Relaxed structures: Fd-3m LaMg2(110) on P4mm PbTiO3(210)

2 cells of LaMg2(110) on 3 of PbTiO3(210), with [001] along [1-20]; the film is strained by +0.1% and −0.5% in the plane and +0.3% along its normal. The learned potential PET-MAD placed the film on the substrate, for up to three pairs of terminations. DFT then relaxed up to 6 Å on each side of the interface, with the rest of the substrate held and the rest of the film rigid, and the same atoms of each slab alone.

The interface (16 La, 32 Mg, 99 O, 33 Pb and 33 Ti atoms), relaxed in r2SCAN+rVV10:
213
Lattice="0 8.7102 0 -12.3988 0 0 0 0 44.8" pbc="T T F"
O -11.85 2.516 6.531
O -7.717 2.516 6.531
O -3.584 2.516 6.531
O -10.011 7.176 6.923
O -5.878 7.176 6.923
O -1.745 7.176 6.923
Ti -10.141 2.722 6.988
Ti -6.008 2.722 6.988
Ti -1.875 2.722 6.988
Pb -12.296 8.415 7.575
Pb -8.164 8.415 7.575
Pb -4.031 8.415 7.575
O -9.956 4.346 7.662
O -5.823 4.346 7.662
O -1.69 4.346 7.662
O -9.893 1.66 8.409
O -5.76 1.66 8.409
O -1.627 1.66 8.409
Ti -10.187 6.16 8.367
Ti -6.054 6.16 8.367
Ti -1.921 6.16 8.367
O -12.001 6.185 8.567
O -7.868 6.185 8.567
O -3.735 6.185 8.567
Pb -12.363 3.622 9.519
Pb -8.23 3.622 9.519
Pb -4.097 3.622 9.519
O -9.836 7.834 9.462
O -5.703 7.834 9.462
O -1.57 7.834 9.462
O -11.933 0.871 10.224
O -7.8 0.871 10.224
O -3.667 0.871 10.224
Ti -10.168 0.823 10.265
Ti -6.035 0.823 10.265
Ti -1.902 0.823 10.265
O -9.842 5.187 10.283
O -5.709 5.187 10.283
O -1.576 5.187 10.283
O -9.831 2.607 11.1
O -5.698 2.607 11.1
O -1.565 2.607 11.1
Pb -8.265 6.95 11.092
Pb -4.132 6.95 11.092
Pb 0.001 6.95 11.092
O -9.856 0 12.002
O -5.723 0 12.002
O -1.59 0 12.002
O -11.956 4.355 12.002
Ti -10.168 4.355 12.002
O -7.822 4.355 12.002
Ti -6.035 4.355 12.002
O -3.69 4.355 12.002
Ti -1.902 4.355 12.002
Pb -12.383 1.742 12.874
Pb -8.25 1.742 12.874
Pb -4.117 1.742 12.874
O -9.856 6.097 12.874
O -5.723 6.097 12.874
O -1.59 6.097 12.874
O -9.856 3.484 13.745
O -5.723 3.484 13.745
O -1.59 3.484 13.745
O -11.956 7.839 13.745
Ti -10.168 7.839 13.745
O -7.822 7.839 13.745
Ti -6.035 7.839 13.745
O -3.69 7.839 13.745
Ti -1.902 7.839 13.745
O -9.856 0.871 14.616
O -5.723 0.871 14.616
O -1.59 0.871 14.616
Pb -12.383 5.226 14.616
Pb -8.25 5.226 14.616
Pb -4.117 5.226 14.616
O -11.956 2.613 15.487
Ti -10.168 2.613 15.487
O -7.822 2.613 15.487
Ti -6.035 2.613 15.487
O -3.69 2.613 15.487
Ti -1.902 2.613 15.487
O -9.856 6.968 15.487
O -5.723 6.968 15.487
O -1.59 6.968 15.487
Pb -12.383 0 16.358
Pb -8.25 0 16.358
Pb -4.117 0 16.358
O -9.856 4.355 16.358
O -5.723 4.355 16.358
O -1.59 4.355 16.358
O -9.856 1.742 17.229
O -5.723 1.742 17.229
O -1.59 1.742 17.229
O -11.956 6.097 17.229
Ti -10.168 6.097 17.229
O -7.822 6.097 17.229
Ti -6.035 6.097 17.229
O -3.69 6.097 17.229
Ti -1.902 6.097 17.229
Pb -12.383 3.484 18.1
Pb -8.25 3.484 18.1
Pb -4.117 3.484 18.1
O -9.856 7.839 18.1
O -5.723 7.839 18.1
O -1.59 7.839 18.1
O -11.956 0.871 18.971
Ti -10.168 0.871 18.971
O -7.822 0.871 18.971
Ti -6.035 0.871 18.971
O -3.69 0.871 18.971
Ti -1.902 0.871 18.971
O -9.856 5.226 18.971
O -5.723 5.226 18.971
O -1.59 5.226 18.971
Pb -8.265 7.018 19.837
Pb -4.109 7.015 19.83
O -9.853 2.622 19.88
O -5.707 2.612 19.889
O -1.574 2.619 19.879
Pb -12.383 7.021 19.86
O -9.844 0.021 20.696
O -5.705 -0.001 20.685
O -1.562 0.017 20.691
O -11.959 4.377 20.748
Ti -10.184 4.383 20.679
Ti -6.012 4.363 20.683
Ti -1.862 4.383 20.682
O -7.798 4.349 20.769
O -3.661 4.368 20.765
Pb -12.358 1.598 21.534
O -9.807 6.086 21.516
O -5.679 6.088 21.516
O -1.551 6.105 21.526
Pb -8.276 1.644 21.569
Pb -4.086 1.624 21.596
O -11.941 7.762 22.39
O -7.843 7.784 22.377
O -3.691 7.801 22.383
Ti -6.048 7.86 22.503
O -9.904 3.574 22.569
O -5.735 3.573 22.602
O -1.62 3.592 22.563
Ti -10.137 7.853 22.606
Ti -1.904 7.859 22.586
Pb -8.176 5.339 23.084
Pb -3.997 5.339 23.071
O -5.795 0.876 23.239
Pb -12.299 5.482 23.211
O -9.966 0.904 23.294
O -1.614 0.905 23.26
O -5.817 6.77 24.02
Ti -6.049 2.514 24.115
Ti -10.226 2.59 24.102
Ti -1.795 2.59 24.079
O -9.935 6.751 24.059
O -1.695 6.78 24.068
O -7.854 2.549 24.368
O -3.621 2.557 24.374
O -12.02 2.668 24.387
O -9.954 3.926 25.563
O -1.7 3.969 25.577
O -5.836 3.7 25.706
Mg -9.694 5.963 25.808
Mg -2.16 5.957 25.753
La -5.923 5.969 26.025
Pb -5.843 0.442 26.476
La -8.05 2.911 26.707
La -3.723 2.943 26.678
La -12.082 3.534 26.718
Pb -10.457 0.534 26.781
Pb -1.283 0.546 26.78
Mg -3.733 7.786 27.834
Mg -8.004 7.85 27.856
Mg -10.707 6.84 28.32
Mg -1.008 6.828 28.262
Mg -3.034 5.246 29.333
Mg -8.668 5.253 29.312
Mg -12.066 0.709 29.383
Mg -5.861 0.944 29.362
Mg -1.247 3.05 30.654
Mg -10.488 3.062 30.662
La -5.861 6.442 30.794
Mg -7.4 3.112 30.872
Mg -4.334 3.112 30.882
La -2.717 8.535 30.934
La -9.008 8.543 30.953
La -12.079 6.16 31.186
Mg -12.067 0.923 32.426
Mg -5.868 0.923 32.426
Mg -8.967 5.279 32.426
Mg -2.768 5.279 32.426
La -8.972 1.984 33.95
La -2.773 1.984 33.95
Mg -10.506 7.44 33.93
Mg -7.425 7.433 33.931
Mg -4.307 7.44 33.93
Mg -1.225 7.433 33.931
La -12.07 4.24 34.04
La -5.871 4.24 34.04
Mg -12.068 0.848 35.447
Mg -5.869 0.848 35.447
Mg -8.967 5.278 35.573
Mg -2.768 5.278 35.573
La -12.063 6.294 36.863
La -5.864 6.294 36.863
Mg -10.527 2.999 36.979
Mg -7.42 2.998 36.976
Mg -4.327 2.999 36.979
Mg -1.221 2.998 36.976
La -8.973 8.518 36.96
La -2.774 8.518 36.96
Mg -12.069 0.664 38.419
Mg -5.87 0.664 38.419

The strained slab of Fd-3m LaMg2(110) alone (16 La and 32 Mg atoms), relaxed in r2SCAN+rVV10:
48
Lattice="0 8.7102 0 -12.3988 0 0 0 0 25.6" pbc="T T F"
Mg -8.969 5.057 6.72
Mg -2.769 5.057 6.72
La -12.069 4.065 8.156
La -5.869 4.065 8.155
Mg -10.521 7.328 8.163
Mg -7.414 7.327 8.164
Mg -4.322 7.328 8.164
Mg -1.215 7.328 8.163
La -8.967 1.901 8.288
La -2.768 1.901 8.288
Mg -12.067 0.824 9.636
Mg -5.867 0.823 9.636
Mg -8.967 5.128 9.73
Mg -2.768 5.128 9.73
Mg -10.535 2.993 11.239
Mg -7.4 2.993 11.239
Mg -4.335 2.993 11.239
Mg -1.2 2.993 11.239
La -12.066 6.257 11.179
La -5.867 6.257 11.179
La -8.966 8.45 11.21
La -2.767 8.45 11.21
Mg -12.066 0.829 12.797
Mg -5.866 0.829 12.797
Mg -8.966 5.184 12.797
Mg -2.767 5.184 12.797
La -8.971 1.889 14.322
La -2.771 1.889 14.322
Mg -10.505 7.345 14.302
Mg -7.423 7.338 14.303
Mg -4.306 7.345 14.302
Mg -1.224 7.338 14.303
La -12.069 4.145 14.412
La -5.87 4.145 14.412
Mg -12.067 0.753 15.818
Mg -5.867 0.753 15.818
Mg -8.966 5.183 15.945
Mg -2.766 5.183 15.945
La -12.062 6.199 17.235
La -5.863 6.199 17.235
Mg -7.419 2.903 17.348
Mg -1.219 2.903 17.348
La -8.972 8.423 17.331
La -2.773 8.423 17.331
Mg -10.526 2.904 17.351
Mg -4.326 2.904 17.351
Mg -12.068 0.569 18.791
Mg -5.869 0.569 18.791

The interface (16 La, 32 Mg, 99 O, 33 Pb and 33 Ti atoms), relaxed in r2SCAN+rVV10:
213
Lattice="0 8.7102 0 -12.3988 0 0 0 0 44.8" pbc="T T F"
O -9.912 1.316 6.796
O -5.779 1.316 6.796
O -1.646 1.316 6.796
Pb -12.174 5.2 7.203
Pb -8.041 5.2 7.203
Pb -3.908 5.2 7.203
O -12.032 2.899 7.843
O -7.899 2.899 7.843
O -3.766 2.899 7.843
O -9.863 7.063 7.806
O -5.73 7.063 7.806
O -1.597 7.063 7.806
Pb -8.41 0.124 7.99
Pb -4.277 0.124 7.99
Pb -0.144 0.124 7.99
Ti -10.212 2.605 7.962
Ti -6.079 2.605 7.962
Ti -1.946 2.605 7.962
O -9.918 4.507 8.309
O -5.785 4.507 8.309
O -1.652 4.507 8.309
O -11.97 6.029 9.38
O -7.837 6.029 9.38
O -3.704 6.029 9.38
Ti -10.13 6.264 9.417
Ti -5.997 6.264 9.417
Ti -1.864 6.264 9.417
O -9.883 1.748 9.546
O -5.75 1.748 9.546
O -1.617 1.748 9.546
Pb -12.347 3.524 10.53
Pb -8.214 3.524 10.53
Pb -4.081 3.524 10.53
O -9.887 7.815 10.45
O -5.754 7.815 10.45
O -1.621 7.815 10.45
O -9.843 5.167 11.218
O -5.71 5.167 11.218
O -1.577 5.167 11.218
Ti -10.196 0.833 11.253
Ti -6.063 0.833 11.253
Ti -1.93 0.833 11.253
O -11.952 0.874 11.297
O -7.819 0.874 11.297
O -3.686 0.874 11.297
O -9.856 2.613 12.119
O -5.723 2.613 12.119
O -1.59 2.613 12.119
Pb -12.383 6.968 12.119
Pb -8.25 6.968 12.119
Pb -4.117 6.968 12.119
O -9.856 0 12.99
O -5.723 0 12.99
O -1.59 0 12.99
O -11.956 4.355 12.99
Ti -10.168 4.355 12.99
O -7.822 4.355 12.99
Ti -6.035 4.355 12.99
O -3.69 4.355 12.99
Ti -1.902 4.355 12.99
Pb -12.383 1.742 13.861
Pb -8.25 1.742 13.861
Pb -4.117 1.742 13.861
O -9.856 6.097 13.861
O -5.723 6.097 13.861
O -1.59 6.097 13.861
O -9.856 3.484 14.732
O -5.723 3.484 14.732
O -1.59 3.484 14.732
O -11.956 7.839 14.732
Ti -10.168 7.839 14.732
O -7.822 7.839 14.732
Ti -6.035 7.839 14.732
O -3.69 7.839 14.732
Ti -1.902 7.839 14.732
O -9.856 0.871 15.603
O -5.723 0.871 15.603
O -1.59 0.871 15.603
Pb -12.383 5.226 15.603
Pb -8.25 5.226 15.603
Pb -4.117 5.226 15.603
O -11.956 2.613 16.474
Ti -10.168 2.613 16.474
O -7.822 2.613 16.474
Ti -6.035 2.613 16.474
O -3.69 2.613 16.474
Ti -1.902 2.613 16.474
O -9.856 6.968 16.474
O -5.723 6.968 16.474
O -1.59 6.968 16.474
Pb -12.383 0 17.345
Pb -8.25 0 17.345
Pb -4.117 0 17.345
O -9.856 4.355 17.345
O -5.723 4.355 17.345
O -1.59 4.355 17.345
O -9.856 1.742 18.216
O -5.723 1.742 18.216
O -1.59 1.742 18.216
O -11.956 6.097 18.216
Ti -10.168 6.097 18.216
O -7.822 6.097 18.216
Ti -6.035 6.097 18.216
O -3.69 6.097 18.216
Ti -1.902 6.097 18.216
Pb -12.383 3.484 19.087
Pb -8.25 3.484 19.087
Pb -4.117 3.484 19.087
O -9.856 7.839 19.087
O -5.723 7.839 19.087
O -1.59 7.839 19.087
O -11.956 0.871 19.958
Ti -10.168 0.871 19.958
O -7.822 0.871 19.958
Ti -6.035 0.871 19.958
O -3.69 0.871 19.958
Ti -1.902 0.871 19.958
O -9.856 5.226 19.958
O -5.723 5.226 19.958
O -1.59 5.226 19.958
O -9.851 2.667 20.747
O -5.714 2.602 20.829
Pb -12.395 6.903 20.794
Pb -4.193 6.898 20.776
O -1.565 2.579 20.858
Pb -8.41 7.019 20.958
O -9.867 0.134 21.64
O -11.957 4.324 21.613
O -3.657 4.361 21.61
Ti -10.2 4.356 21.735
Ti -1.909 4.394 21.743
O -1.586 8.644 21.717
O -5.759 8.709 21.703
O -7.821 4.251 21.757
Ti -6.058 4.399 21.772
Pb -12.272 1.688 22.287
Pb -8.23 1.71 22.372
Pb -4.115 1.767 22.371
O -1.61 6.112 22.518
O -5.918 6.172 22.558
O -9.843 5.997 22.777
O -10.174 3.057 23.291
O -5.558 3.539 23.402
Ti -2.099 7.663 23.369
O -1.614 3.509 23.481
Ti -6.003 7.772 23.453
O -3.874 7.745 23.591
O -7.9 8.089 23.633
O -1.69 0.774 24.227
O -5.62 0.994 24.151
Ti -9.447 7.085 24.289
O -10.857 8.147 24.798
Ti -1.712 2.516 24.931
Pb -7.904 4.381 24.906
Ti -10.373 2.587 25.033
Ti -5.447 2.724 25.082
O -1.563 7.19 25.153
Mg -0.259 0.019 25.357
O -6.006 7.551 25.426
Mg -7.423 0.487 25.486
O -12.158 2.037 25.48
O -3.48 2.207 25.593
La -4.017 8.599 25.881
O -9.22 1.555 26.072
O -8.576 7.635 26.115
Pb -10.674 5.086 26.243
Pb -4.216 5.065 26.363
O -6.096 1.618 26.52
La -1.323 6.054 27.106
La -7.076 6.345 27.223
La -10.272 8.401 27.33
Mg -12.269 2.784 27.437
Mg -2.891 2.791 27.612
Mg -8.927 2.902 27.616
Mg -5.956 2.935 27.951
Mg -1.253 0.502 28.866
Mg -10.588 4.97 29.184
Mg -4.286 4.956 29.286
Mg -7.39 0.704 29.351
Mg -12.115 7.139 30.638
Mg -8.998 7.169 30.637
La -10.608 1.714 30.698
La -1.26 3.769 30.664
Mg -5.888 7.149 30.715
Mg -2.738 7.124 30.66
La -4.238 1.615 30.79
La -7.494 3.897 30.778
Mg -7.439 0.598 32.275
Mg -1.24 0.598 32.275
Mg -10.539 4.953 32.275
Mg -4.339 4.953 32.275
Mg -12.096 2.752 33.78
Mg -8.978 2.759 33.779
Mg -5.896 2.752 33.78
Mg -2.778 2.759 33.779
La -7.444 6.013 33.799
La -1.244 6.013 33.799
La -10.542 8.269 33.889
La -4.342 8.269 33.889
Mg -10.54 4.877 35.296
Mg -4.34 4.877 35.296
Mg -7.439 0.597 35.422
Mg -1.239 0.597 35.422
La -10.535 1.613 36.712
La -4.336 1.613 36.712
La -7.445 3.837 36.809
La -1.246 3.837 36.809
Mg -12.091 7.027 36.825
Mg -8.998 7.028 36.828
Mg -5.892 7.027 36.825
Mg -2.799 7.028 36.828
Mg -10.541 4.693 38.269
Mg -4.341 4.693 38.269

The interface (16 La, 32 Mg, 99 O, 33 Pb and 33 Ti atoms), relaxed in r2SCAN+rVV10:
213
Lattice="0 8.7102 0 -12.3988 0 0 0 0 44.8" pbc="T T F"
O -9.912 1.316 6.951
O -5.779 1.316 6.951
O -1.646 1.316 6.951
Pb -12.174 5.2 7.358
Pb -8.041 5.2 7.358
Pb -3.908 5.2 7.358
O -12.032 2.899 7.997
O -7.899 2.899 7.997
O -3.766 2.899 7.997
O -9.863 7.063 7.961
O -5.73 7.063 7.961
O -1.597 7.063 7.961
Pb -8.41 0.124 8.145
Pb -4.277 0.124 8.145
Pb -0.144 0.124 8.145
Ti -10.212 2.605 8.116
Ti -6.079 2.605 8.116
Ti -1.946 2.605 8.116
O -9.918 4.507 8.463
O -5.785 4.507 8.463
O -1.652 4.507 8.463
O -11.97 6.029 9.535
O -7.837 6.029 9.535
O -3.704 6.029 9.535
Ti -10.13 6.264 9.572
Ti -5.997 6.264 9.572
Ti -1.864 6.264 9.572
O -9.883 1.748 9.701
O -5.75 1.748 9.701
O -1.617 1.748 9.701
O -9.887 7.815 10.605
O -5.754 7.815 10.605
O -1.621 7.815 10.605
Pb -12.347 3.524 10.685
Pb -8.214 3.524 10.685
Pb -4.081 3.524 10.685
Ti -10.196 0.833 11.408
Ti -6.063 0.833 11.408
Ti -1.93 0.833 11.408
O -9.843 5.167 11.372
O -5.71 5.167 11.372
O -1.577 5.167 11.372
O -11.952 0.874 11.452
O -7.819 0.874 11.452
O -3.686 0.874 11.452
O -9.856 2.613 12.274
O -5.723 2.613 12.274
O -1.59 2.613 12.274
Pb -12.383 6.968 12.274
Pb -8.25 6.968 12.274
Pb -4.117 6.968 12.274
O -9.856 0 13.145
O -5.723 0 13.145
O -1.59 0 13.145
O -11.956 4.355 13.145
Ti -10.168 4.355 13.145
O -7.822 4.355 13.145
Ti -6.035 4.355 13.145
O -3.69 4.355 13.145
Ti -1.902 4.355 13.145
Pb -12.383 1.742 14.016
Pb -8.25 1.742 14.016
Pb -4.117 1.742 14.016
O -9.856 6.097 14.016
O -5.723 6.097 14.016
O -1.59 6.097 14.016
O -9.856 3.484 14.887
O -5.723 3.484 14.887
O -1.59 3.484 14.887
O -11.956 7.839 14.887
Ti -10.168 7.839 14.887
O -7.822 7.839 14.887
Ti -6.035 7.839 14.887
O -3.69 7.839 14.887
Ti -1.902 7.839 14.887
O -9.856 0.871 15.758
O -5.723 0.871 15.758
O -1.59 0.871 15.758
Pb -12.383 5.226 15.758
Pb -8.25 5.226 15.758
Pb -4.117 5.226 15.758
O -11.956 2.613 16.629
Ti -10.168 2.613 16.629
O -7.822 2.613 16.629
Ti -6.035 2.613 16.629
O -3.69 2.613 16.629
Ti -1.902 2.613 16.629
O -9.856 6.968 16.629
O -5.723 6.968 16.629
O -1.59 6.968 16.629
Pb -12.383 0 17.5
Pb -8.25 0 17.5
Pb -4.117 0 17.5
O -9.856 4.355 17.5
O -5.723 4.355 17.5
O -1.59 4.355 17.5
O -9.856 1.742 18.371
O -5.723 1.742 18.371
O -1.59 1.742 18.371
O -11.956 6.097 18.371
Ti -10.168 6.097 18.371
O -7.822 6.097 18.371
Ti -6.035 6.097 18.371
O -3.69 6.097 18.371
Ti -1.902 6.097 18.371
Pb -12.383 3.484 19.242
Pb -8.25 3.484 19.242
Pb -4.117 3.484 19.242
O -9.856 7.839 19.242
O -5.723 7.839 19.242
O -1.59 7.839 19.242
O -11.956 0.871 20.113
Ti -10.168 0.871 20.113
O -7.822 0.871 20.113
Ti -6.035 0.871 20.113
O -3.69 0.871 20.113
Ti -1.902 0.871 20.113
O -9.856 5.226 20.113
O -5.723 5.226 20.113
O -1.59 5.226 20.113
Pb -8.208 6.866 20.89
Pb -4.068 6.906 20.909
O -9.864 2.609 20.985
O -5.713 2.608 20.971
O -1.572 2.585 21.02
Pb -0.045 6.88 21.011
O -7.814 4.309 21.753
O -3.687 4.285 21.811
O -11.968 4.371 21.833
O -9.836 0.052 21.853
O -5.683 0.115 21.93
Ti -10.207 4.356 21.869
Ti -6.052 4.359 21.857
O -1.613 8.679 21.874
Ti -1.92 4.362 21.973
Pb -12.347 1.634 22.488
Pb -8.184 1.755 22.511
Pb -4.116 1.836 22.66
O -9.71 6.056 22.74
O -5.818 6.122 22.661
O -1.744 6.111 22.726
O -5.874 3.447 23.549
Ti -10.029 7.738 23.462
Ti -5.959 7.684 23.515
O -9.887 3.481 23.602
O -11.839 7.691 23.603
O -7.779 8.078 23.552
O -1.686 3.393 23.666
Ti -1.971 7.703 23.656
O -3.782 8.002 23.789
O -1.296 0.709 24.38
O -10.008 0.847 24.591
Pb -8.509 5.204 24.889
O -5.784 1.181 25.052
Ti -1.492 2.382 25.165
Ti -10.244 2.575 25.188
Ti -6.354 2.883 25.216
O -9.67 7.239 25.308
O -6.01 7.393 25.37
O -1.812 7.213 25.581
O -8.212 2.551 25.716
O -12.057 2.09 25.792
La -11.909 8.338 25.835
La -7.92 8.706 25.882
O -2.965 1.84 26.079
La -4.06 8.459 26.165
Pb -4.872 4.836 26.615
Pb -10.99 5.083 26.695
La -1.631 5.821 27.425
Mg -12.044 2.602 27.79
Mg -8.817 2.935 27.752
Mg -2.858 2.615 27.895
Mg -5.801 2.531 28.272
Mg -1.231 0.374 29.322
Mg -7.433 0.519 29.47
Mg -10.512 4.831 29.48
Mg -4.336 4.75 29.515
La -1.203 3.573 30.78
La -10.472 1.578 30.855
Mg -2.724 6.914 30.884
Mg -12.104 6.963 30.922
Mg -5.857 7.014 30.935
La -7.441 3.778 31.01
Mg -8.947 7.051 30.983
La -4.228 1.457 31.061
Mg -1.162 0.428 32.456
Mg -7.401 0.477 32.475
Mg -10.519 4.835 32.472
Mg -4.294 4.821 32.488
Mg -12.038 2.651 34.043
Mg -8.94 2.656 34.043
Mg -5.839 2.651 34.043
Mg -2.741 2.656 34.043
La -7.395 5.912 34.071
La -1.195 5.912 34.071
La -10.491 8.108 34.074
La -4.292 8.108 34.074
Mg -7.393 0.488 35.582
Mg -1.193 0.488 35.582
Mg -10.491 4.812 35.586
Mg -4.292 4.812 35.586
La -10.499 1.571 37.086
La -4.299 1.571 37.086
La -7.387 3.729 37.086
La -1.187 3.729 37.086
Mg -12.046 7.002 37.139
Mg -8.946 7.006 37.135
Mg -5.847 7.002 37.139
Mg -2.747 7.006 37.135
Mg -7.394 0.622 38.589
Mg -1.194 0.622 38.589
Mg -10.488 4.675 38.593
Mg -4.289 4.675 38.593

The strained slab of Fd-3m LaMg2(110) alone (16 La and 32 Mg atoms), relaxed in r2SCAN+rVV10:
48
Lattice="0 8.7102 0 -12.3988 0 0 0 0 24" pbc="T T F"
Mg -12.206 3.297 6.679
Mg -9.106 3.296 6.679
Mg -6.007 3.296 6.678
Mg -2.907 3.296 6.679
La -10.655 0.141 6.8
La -4.455 0.141 6.798
La -7.558 6.449 6.795
La -1.357 6.45 6.798
Mg -7.555 1.062 8.05
Mg -1.356 1.062 8.05
Mg -10.655 5.527 8.052
Mg -4.457 5.527 8.052
La -10.654 2.162 9.595
La -4.454 2.162 9.597
La -7.555 4.425 9.604
La -1.356 4.425 9.602
Mg -12.205 7.651 9.678
Mg -9.105 7.651 9.678
Mg -6.006 7.65 9.678
Mg -2.906 7.651 9.678
Mg -7.554 1.124 11.175
Mg -1.356 1.124 11.176
Mg -10.655 5.471 11.178
Mg -4.456 5.471 11.177
Mg -12.2 3.296 12.721
Mg -9.102 3.301 12.721
Mg -6.001 3.296 12.721
Mg -2.903 3.301 12.721
La -7.557 6.556 12.749
La -1.357 6.556 12.749
La -10.653 0.043 12.752
La -4.454 0.043 12.752
Mg -7.555 1.133 14.26
Mg -1.355 1.133 14.26
Mg -10.653 5.457 14.264
Mg -4.454 5.457 14.264
La -10.661 2.216 15.764
La -4.461 2.216 15.764
La -7.549 4.374 15.764
La -1.349 4.374 15.764
Mg -12.208 7.646 15.817
Mg -6.009 7.646 15.817
Mg -9.108 7.651 15.813
Mg -2.909 7.651 15.813
Mg -7.556 1.267 17.267
Mg -1.357 1.267 17.267
Mg -10.65 5.319 17.271
Mg -4.451 5.319 17.271
